Relaxed structures: P4mm PbTiO3(210) on Fm-3m GeTe(100)

1 cell of PbTiO3(210) on 2 of GeTe(100), with [001] along [011]; the film is strained by +1.7% and −3.5% in the plane and +0.9% along its normal. The learned potential PET-MAD placed the film on the substrate, for up to three pairs of terminations. DFT then relaxed up to 6 Å on each side of the interface, with the rest of the substrate held and the rest of the film rigid, and the same atoms of each slab alone.

The strained slab of P4mm PbTiO3(210) alone (33 O, 11 Pb and 11 Ti atoms), relaxed in r2SCAN+rVV10:
55
Lattice="4.2036 0 0 0 8.4071 0 0 0 32" pbc="T T F"
O 2.126 8.366 6.597
Ti 3.832 0.174 7.036
O 3.941 4.573 7.021
O 4.065 1.782 7.699
Pb 1.65 5.742 7.662
Ti 3.773 3.546 8.463
O 4.08 7.592 8.504
O 1.962 3.534 8.656
Pb 1.569 1.06 9.587
O 4.174 5.123 9.57
O 2.018 6.812 10.316
O 4.128 2.568 10.378
Ti 3.785 6.772 10.38
O 4.173 0.073 11.206
Pb 1.543 4.271 11.211
O 2.002 1.756 12.113
Ti 3.786 1.754 12.114
O 4.119 5.958 12.114
O 4.151 3.437 12.992
Pb 1.55 7.638 12.992
O 4.119 0.914 13.872
O 2.002 5.119 13.871
Ti 3.786 5.117 13.872
O 4.151 6.8 14.75
Pb 1.55 2.594 14.75
O 2.002 0.074 15.629
Ti 3.786 0.072 15.63
O 4.119 4.277 15.63
O 4.151 1.756 16.508
Pb 1.55 5.956 16.509
O 2.002 3.437 17.387
Ti 3.786 3.435 17.388
O 4.119 7.639 17.388
Pb 1.55 0.912 18.267
O 4.151 5.119 18.266
O 4.119 2.595 19.146
O 2.002 6.8 19.145
Ti 3.786 6.798 19.146
O 4.151 0.074 20.024
Pb 1.55 4.275 20.025
O 2.003 1.736 20.848
Ti 3.76 1.782 20.888
O 4.13 5.999 20.936
Pb 1.581 7.611 21.638
O 4.134 3.444 21.701
O 4.106 0.883 22.609
Ti 3.819 4.954 22.751
O 1.992 5.149 22.802
O 4.091 6.626 23.869
Ti 3.737 0.067 24.21
Pb 1.428 2.442 24.167
O 1.932 8.189 24.323
O 4.118 4.135 24.357
Pb 1.725 5.901 24.991
O 4.109 1.314 25.394

The interface (16 Ge, 33 O, 11 Pb, 16 Te and 11 Ti atoms), relaxed in r2SCAN+rVV10:
87
Lattice="4.2036 0 0 0 8.4071 0 0 0 56" pbc="T T F"
Te 0.001 4.084 7.027
Te 0.001 8.287 7.027
Ge 2.103 2.269 7.199
Ge 2.103 6.472 7.199
Ge 4.2 0.091 9.862
Ge 4.2 4.295 9.862
Te 2.103 2.001 9.981
Te 2.103 6.205 9.981
Te 0 0 13.004
Ge 2.102 2.102 13.004
Te 0 4.204 13.004
Ge 2.102 6.305 13.004
Ge 0 0 15.976
Te 2.102 2.102 15.976
Ge 0 4.204 15.976
Te 2.102 6.305 15.976
Te 0 0 18.949
Ge 2.102 2.102 18.949
Te 0 4.204 18.949
Ge 2.102 6.305 18.949
Ge 0 0 21.921
Te 2.102 2.102 21.921
Ge 0 4.204 21.921
Te 2.102 6.305 21.921
Te 0.004 8.402 24.826
Ge 1.939 2.035 24.937
Te 0.013 4.199 24.997
Ge 1.927 6.358 24.97
Ge 3.874 4.215 27.708
Te 2.099 2.05 27.799
Te 2.063 6.323 27.918
Ge 4.03 8.397 28.198
O 3.97 0.076 30.063
Pb 1.384 4.068 30.369
O 3.888 5.657 31.211
Ti 3.522 1.377 31.336
O 1.762 1.503 31.276
Pb 1.244 7.285 31.647
O 3.913 3.135 31.823
Ti 3.571 4.816 32.843
O 3.89 0.488 32.89
O 1.772 4.723 32.854
O 3.944 6.396 33.821
Pb 1.376 2.248 33.858
O 3.904 3.827 34.622
Ti 3.558 8.045 34.678
O 1.798 8.082 34.668
O 3.949 1.333 35.53
Pb 1.328 5.553 35.493
O 1.797 3.014 36.402
Ti 3.581 3.012 36.403
O 3.913 7.217 36.403
Pb 1.344 0.489 37.281
O 3.946 4.696 37.281
O 3.913 2.172 38.161
O 1.797 6.377 38.16
Ti 3.581 6.375 38.161
Pb 1.344 3.852 39.039
O 3.946 8.059 39.039
O 1.797 1.333 39.918
Ti 3.581 1.331 39.919
O 3.913 5.535 39.919
O 3.946 3.015 40.797
Pb 1.344 7.215 40.797
O 3.913 0.491 41.677
O 1.797 4.696 41.676
Ti 3.581 4.694 41.677
Pb 1.344 2.171 42.555
O 3.946 6.377 42.555
O 3.913 3.854 43.435
O 1.797 8.059 43.434
Ti 3.581 8.057 43.435
O 3.978 1.331 44.336
Pb 1.336 5.537 44.35
O 1.816 2.995 45.221
Ti 3.579 3.041 45.172
O 3.924 7.241 45.173
Pb 1.361 0.335 45.96
O 3.968 4.69 45.975
O 1.752 6.267 46.895
O 3.873 2.221 47.041
Ti 3.561 6.264 47.092
Pb 1.44 4.071 47.909
O 3.849 8.02 47.851
Ti 3.623 1.227 48.507
O 3.735 5.232 48.534
O 1.917 1.427 48.944

The strained slab of P4mm PbTiO3(210) alone (33 O, 11 Pb and 11 Ti atoms), relaxed in r2SCAN+rVV10:
55
Lattice="4.2036 0 0 0 8.4071 0 0 0 32" pbc="T T F"
O 3.897 0.133 6.598
Pb 1.52 3.937 6.986
O 3.896 5.715 7.638
O 1.713 1.657 7.692
Ti 3.52 1.367 7.789
Pb 1.198 7.405 7.852
O 3.863 3.223 8.09
O 1.77 4.67 9.18
Ti 3.604 4.87 9.234
O 3.9 0.562 9.394
O 3.911 6.391 10.279
Pb 1.396 2.23 10.351
O 3.91 3.817 11.032
O 1.799 8.097 11.141
Ti 3.559 8.056 11.118
Pb 1.314 5.571 11.936
O 3.954 1.339 12.004
O 1.806 3.026 12.844
Ti 3.589 3.024 12.845
O 3.922 7.228 12.845
Pb 1.353 0.5 13.723
O 3.954 4.707 13.723
O 3.922 2.183 14.602
O 1.806 6.388 14.602
Ti 3.589 6.386 14.603
Pb 1.353 3.863 15.481
O 3.954 8.07 15.481
O 1.806 1.344 16.36
Ti 3.589 1.342 16.361
O 3.922 5.546 16.361
O 3.954 3.026 17.239
Pb 1.353 7.226 17.239
O 3.922 0.502 18.119
O 1.806 4.707 18.118
Ti 3.589 4.705 18.119
Pb 1.353 2.182 18.997
O 3.954 6.389 18.997
O 3.922 3.865 19.877
O 1.806 8.07 19.876
Ti 3.589 8.068 19.877
O 3.987 1.343 20.778
Pb 1.345 5.548 20.792
Ti 3.587 3.052 21.614
O 3.933 7.252 21.615
O 1.825 3.006 21.663
Pb 1.369 0.346 22.401
O 3.977 4.701 22.417
O 1.761 6.278 23.337
O 3.882 2.232 23.483
Ti 3.57 6.275 23.534
O 3.857 8.031 24.293
Pb 1.448 4.082 24.351
Ti 3.632 1.238 24.948
O 3.744 5.243 24.976
O 1.925 1.438 25.386
